Relaxed surfaces of Lu2ReRu3 (P63/mmc)

Miller indices refer to the conventional cell with roughly a = 5.4 Å, c = 8.3 Å. A slab's termination, or an adsorbate's site, needn't be the most stable one. Unless it was free, the lattice is the bulk crystal's, which may come from another functional.

A (10-10) slab (12 Lu, 6 Re and 18 Ru atoms), relaxed in r2SCAN:
36
Lattice="5.3786 0 0 0 8.2337 0 0 0 27.7697" pbc="T T F"
Lu 0 4.536 7.676
Ru 2.689 6.175 7.684
Lu 0 7.814 7.676
Ru 1.278 2.058 8.529
Ru 4.101 2.058 8.529
Re 2.689 4.118 9.167
Re 2.689 8.232 9.167
Ru 1.29 6.175 9.989
Ru 4.088 6.175 9.989
Lu 0 0.523 10.787
Lu 0 3.594 10.787
Ru 2.689 2.058 10.865
Lu 2.689 4.639 12.317
Ru 0 6.175 12.258
Lu 2.689 7.712 12.317
Ru 1.38 2.058 13.088
Ru 3.999 2.058 13.088
Re 0 0 13.885
Re 0 4.117 13.885
Ru 1.38 6.175 14.682
Ru 3.999 6.175 14.682
Lu 2.689 0.522 15.452
Ru 0 2.058 15.512
Lu 2.689 3.595 15.452
Ru 2.689 6.175 16.905
Lu 0 4.639 16.983
Lu 0 7.711 16.983
Ru 1.29 2.058 17.781
Ru 4.088 2.058 17.781
Re 2.689 0.001 18.603
Re 2.689 4.116 18.603
Ru 1.278 6.175 19.241
Ru 4.101 6.175 19.241
Lu 0 0.419 20.093
Ru 2.689 2.058 20.086
Lu 0 3.698 20.093

A (10-12) slab (16 Lu, 8 Re and 24 Ru atoms), relaxed in r2SCAN:
48
Lattice="5.3786 0 0 0 12.4331 0 0 0 27.322" pbc="T T F"
Lu 0 2.599 7.669
Ru 1.382 0.108 8.158
Ru 3.996 0.108 8.158
Lu 2.689 9.731 8.333
Ru 0 5.895 8.661
Re 2.689 1.998 9.201
Re 0 8.249 9.178
Lu 2.689 6.423 9.448
Ru 0 10.741 9.382
Ru 1.261 3.888 9.981
Ru 4.117 3.888 9.981
Lu 0 1.116 10.512
Lu 2.689 11.703 10.734
Ru 1.417 8.935 11.068
Ru 3.962 8.935 11.068
Lu 0 6.208 11.442
Ru 2.689 2.143 11.678
Re 2.689 4.697 12.094
Re 0 10.883 12.122
Ru 2.689 7.253 12.546
Lu 0 3.198 12.763
Ru 1.378 0.424 13.157
Ru 4 0.424 13.157
Lu 2.689 10.093 13.552
Lu 0 8.228 13.77
Ru 1.311 5.464 14.165
Ru 4.068 5.464 14.165
Lu 2.689 2.69 14.559
Ru 0 11.067 14.776
Re 0 1.19 15.228
Re 2.689 7.438 15.2
Ru 0 3.744 15.644
Lu 2.689 12.113 15.88
Ru 1.273 9.386 16.254
Ru 4.106 9.386 16.254
Lu 0 6.617 16.588
Lu 2.689 4.772 16.81
Ru 1.428 1.999 17.341
Ru 3.95 1.999 17.341
Ru 2.689 7.58 17.94
Lu 0 11.898 17.874
Re 0 3.889 18.121
Re 2.689 10.072 18.144
Ru 2.689 12.426 18.661
Lu 0 8.59 18.989
Ru 1.307 5.78 19.164
Ru 4.072 5.78 19.164
Lu 2.689 3.289 19.653

A (11-22) slab (20 Lu, 10 Re and 30 Ru atoms), relaxed in r2SCAN:
60
Lattice="9.316 0 0 0 9.8348 0 0 0 26.4974" pbc="T T F"
Ru 3.235 0.375 7.867
Lu 7.674 1.21 8.385
Lu 6.239 6.184 8.397
Ru 3.835 4.487 8.798
Ru 0.982 9.358 8.77
Re 4.596 2.091 8.9
Ru 8.674 4.641 8.852
Ru 5.339 9.27 8.906
Lu 1.561 2.424 8.964
Re 0.002 7.002 8.951
Lu 3.074 7.237 8.951
Ru 6.357 3.631 9.796
Ru 7.689 8.567 9.791
Lu 3.07 0.039 10.733
Ru 8.517 2.92 10.846
Lu 1.56 4.949 10.78
Re 9.29 0.501 10.931
Ru 5.405 7.851 10.91
Re 4.663 5.407 10.971
Ru 3.872 2.901 11.076
Ru 0.821 7.795 11.081
Lu 6.181 0.914 11.265
Lu 7.78 5.837 11.283
Ru 1.609 2.235 12.131
Ru 3.046 7.149 12.153
Lu 6.206 3.49 12.93
Lu 7.772 8.409 12.934
Ru 3.822 1.535 13.24
Ru 8.5 1.474 13.193
Re 0 3.952 13.249
Re 4.658 8.869 13.249
Ru 0.816 6.429 13.304
Ru 5.494 6.369 13.258
Lu 3.11 4.413 13.568
Lu 1.544 9.33 13.564
Ru 6.27 0.755 14.345
Ru 7.707 5.669 14.367
Lu 1.536 2.067 15.214
Lu 3.135 6.989 15.233
Ru 8.495 0.108 15.416
Ru 5.444 5.002 15.421
Re 4.653 2.497 15.526
Ru 3.911 0.052 15.588
Re 0.026 7.402 15.566
Lu 7.756 2.955 15.717
Ru 0.799 4.984 15.652
Lu 6.246 7.865 15.765
Ru 2.959 4.273 16.701
Ru 1.627 9.172 16.706
Lu 6.242 0.666 17.547
Re 9.314 0.901 17.547
Lu 7.755 5.48 17.533
Ru 0.642 3.263 17.645
Re 4.72 5.813 17.597
Ru 3.977 8.468 17.591
Ru 5.481 3.417 17.699
Ru 8.334 8.381 17.728
Lu 3.077 1.719 18.1
Lu 1.642 6.693 18.113
Ru 6.081 7.529 18.631

A (10-11) slab (24 Lu, 12 Re and 36 Ru atoms), relaxed in r2SCAN:
72
Lattice="9.8348 0 0 -2.9415 10.3472 0 0 0 27.4026" pbc="T T F"
Re 3.531 0.999 7.876
Ru 1.281 0.353 8.146
Lu 6.279 4.601 8.09
Lu 4.813 9.742 8.14
Ru -0.677 5.383 8.228
Lu 1.378 3.155 8.657
Lu -0.075 8.38 8.667
Ru 5.155 0.017 9.295
Ru 4.395 2.716 9.275
Ru 3.805 5.278 9.378
Ru 3.061 7.844 9.43
Re 6.829 1.945 9.744
Re 5.448 7.143 9.776
Ru 9.28 1.161 9.914
Ru 8.542 3.793 9.899
Ru 7.832 6.423 9.924
Ru 7.068 9.083 9.918
Lu 0.94 5.845 10.488
Lu 2.41 0.692 10.602
Ru 2.976 3.64 11.229
Ru 1.498 8.819 11.248
Lu 5.858 4.473 11.298
Lu 4.381 9.62 11.317
Re 0.512 2.939 11.67
Re -0.965 8.114 11.66
Lu 4.98 1.42 12.129
Ru 7.846 2.222 12.055
Lu 3.494 6.58 12.112
Ru 6.383 7.421 12.099
Lu -1.396 5.193 12.745
Lu 0.072 0.02 12.774
Ru 1.466 4.659 13.315
Ru 0.751 7.156 13.326
Ru 2.217 1.983 13.366
Ru -0.016 9.824 13.375
Re 3.934 3.926 13.697
Re 2.499 9.086 13.706
Ru 7.157 0.682 14.036
Ru 6.449 3.188 14.028
Ru 5.682 5.856 14.077
Ru 4.967 8.353 14.087
Lu -0.532 2.645 14.629
Lu -2.006 7.819 14.658
Ru 1.528 0.443 15.347
Lu 4.395 1.245 15.273
Ru 0.05 5.591 15.303
Lu 2.938 6.432 15.291
Re 7.397 4.898 15.742
Re 5.921 10.074 15.733
Lu 2.052 3.392 16.086
Lu 0.575 8.539 16.105
Ru 4.935 4.193 16.154
Ru 3.457 9.372 16.174
Lu 6.964 1.973 16.801
Lu 5.493 7.168 16.915
Ru 0.094 1.504 17.489
Ru -0.635 3.929 17.485
Ru -1.399 6.589 17.479
Ru -2.11 9.219 17.504
Re 0.985 5.869 17.627
Re 2.545 0.72 17.659
Ru 3.372 5.168 17.973
Ru 2.628 7.734 18.025
Ru 4.219 2.648 18.108
Ru 2.037 10.297 18.128
Lu 6.507 4.632 18.736
Lu 5.055 9.857 18.746
Ru 7.11 7.629 19.175
Ru 8.093 2.311 19.257
Lu 1.62 3.27 19.263
Lu 0.154 8.411 19.313
Re 5.844 1.666 19.526

A (10-13) slab (20 Lu, 10 Re and 30 Ru atoms), relaxed in r2SCAN with the first 19 atoms held:
60
Lattice="5.3786 0 0 2.6893 16.2194 0 0 0 26.8386" pbc="T T F"
Ru 3.987 13.943 11.35
Ru 6.77 13.943 11.35
Lu 2.689 0.491 11.512
Ru 5.379 4.519 12.125
Re 2.689 8.193 12.349
Ru 5.379 11.867 12.574
Lu 2.689 15.895 13.187
Ru 1.392 2.443 13.348
Ru 3.987 2.443 13.348
Lu 2.689 5.256 13.482
Re 5.379 14.296 13.532
Lu 5.379 7.117 13.581
Ru 4.081 9.93 13.715
Ru 6.676 9.93 13.715
Lu 2.689 12.697 13.876
Ru 2.689 0.506 14.489
Re 5.379 4.18 14.714
Ru 2.689 7.854 14.938
Lu 5.379 11.882 15.551
Re 5.379 0.24 7.89
Ru 2.689 3.93 7.996
Lu 5.379 7.794 8.411
Ru 3.975 10.557 8.722
Ru 6.782 10.557 8.722
Lu 2.689 13.17 8.689
Lu 5.379 15.183 8.839
Ru 1.451 1.744 8.974
Ru 3.928 1.744 8.974
Lu 5.379 4.316 8.951
Re 2.689 6.093 8.99
Ru 2.689 8.539 9.69
Re 5.379 12.133 10.003
Ru 2.689 15.833 10.172
Lu 2.689 3.71 10.858
Ru 1.268 6.458 10.958
Ru 4.111 6.458 10.958
Lu 5.379 9.248 11.12
Re 5.379 2.086 11.223
Lu 2.689 11.122 11.234
Lu 5.379 1.277 15.816
Ru 3.965 14.66 15.797
Ru 6.793 14.66 15.797
Re 2.689 10.247 15.851
Lu 2.689 3.125 15.951
Ru 1.411 5.903 16.095
Ru 3.967 5.903 16.095
Lu 5.379 8.67 16.196
Re 2.689 0.131 17.004
Ru 2.689 12.786 17.111
Ru 5.379 3.812 17.431
Ru 4.125 10.704 17.845
Ru 6.632 10.704 17.845
Re 5.379 6.302 18.066
Lu 2.689 8.099 18.131
Lu 5.379 13.478 18.206
Ru 1.426 1.93 18.322
Ru 3.953 1.93 18.322
Lu 2.689 15.646 18.425
Lu 2.689 4.7 18.647
Ru 5.379 8.46 19.025

A (21-30) slab (24 Lu, 12 Re and 36 Ru atoms), relaxed in r2SCAN:
72
Lattice="8.2337 0 0 0 14.2304 0 0 0 27.0795" pbc="T T F"
Ru 6.175 10.885 7.88
Ru 2.058 9.442 8.206
Lu 4.557 13.211 8.612
Lu 7.793 13.211 8.612
Re 4.185 10.233 9.215
Re 8.166 10.233 9.215
Ru 2.058 11.891 9.212
Ru 6.175 1.414 9.432
Lu 0.472 7.243 9.689
Lu 3.644 7.243 9.689
Ru 6.175 8.724 9.668
Ru 2.058 0.022 9.78
Lu 4.57 3.955 10.236
Lu 7.78 3.955 10.236
Ru 6.175 11.354 10.495
Ru 2.058 2.578 10.728
Ru 2.058 9.623 10.778
Re 4.127 1 10.893
Re 8.223 1 10.893
Ru 6.175 6.59 10.903
Ru 2.058 5.058 11.182
Ru 6.175 13.683 11.265
Lu 0.525 12.207 11.613
Lu 3.592 12.207 11.613
Ru 6.175 2.057 12.074
Lu 4.635 9.208 12.123
Lu 7.716 9.208 12.123
Ru 2.058 7.684 12.266
Ru 2.058 0.427 12.488
Re 4.123 6.082 12.539
Re 8.228 6.082 12.539
Ru 6.175 4.532 12.819
Ru 6.175 11.742 13.146
Lu 0.522 3.025 13.201
Lu 3.595 3.025 13.201
Ru 2.058 10.147 13.414
Ru 6.175 7.133 13.665
Lu 4.639 0.025 13.878
Lu 7.712 0.025 13.878
Ru 2.058 5.538 13.934
Ru 2.058 12.748 14.261
Re 0.006 11.198 14.54
Re 4.111 11.198 14.54
Ru 6.175 2.622 14.592
Ru 6.175 9.596 14.813
Ru 2.058 0.993 15.005
Lu 0.518 8.071 14.956
Lu 3.599 8.071 14.956
Lu 4.642 5.073 15.467
Lu 7.708 5.073 15.467
Ru 2.058 3.597 15.815
Ru 6.175 12.222 15.898
Re 0.01 2.049 16.186
Re 4.106 2.049 16.186
Ru 2.058 10.69 16.177
Ru 6.175 7.657 16.302
Ru 6.175 0.471 16.352
Ru 2.058 5.925 16.584
Lu 0.453 13.325 16.844
Lu 3.664 13.325 16.844
Ru 6.175 3.027 17.3
Ru 2.058 8.556 17.411
Lu 4.589 10.036 17.391
Lu 7.761 10.036 17.391
Ru 2.058 1.636 17.648
Ru 6.175 5.389 17.867
Re 0.068 7.047 17.865
Re 4.049 7.047 17.865
Lu 0.44 4.069 18.467
Lu 3.677 4.069 18.467
Ru 6.175 7.837 18.874
Ru 2.058 6.394 19.2
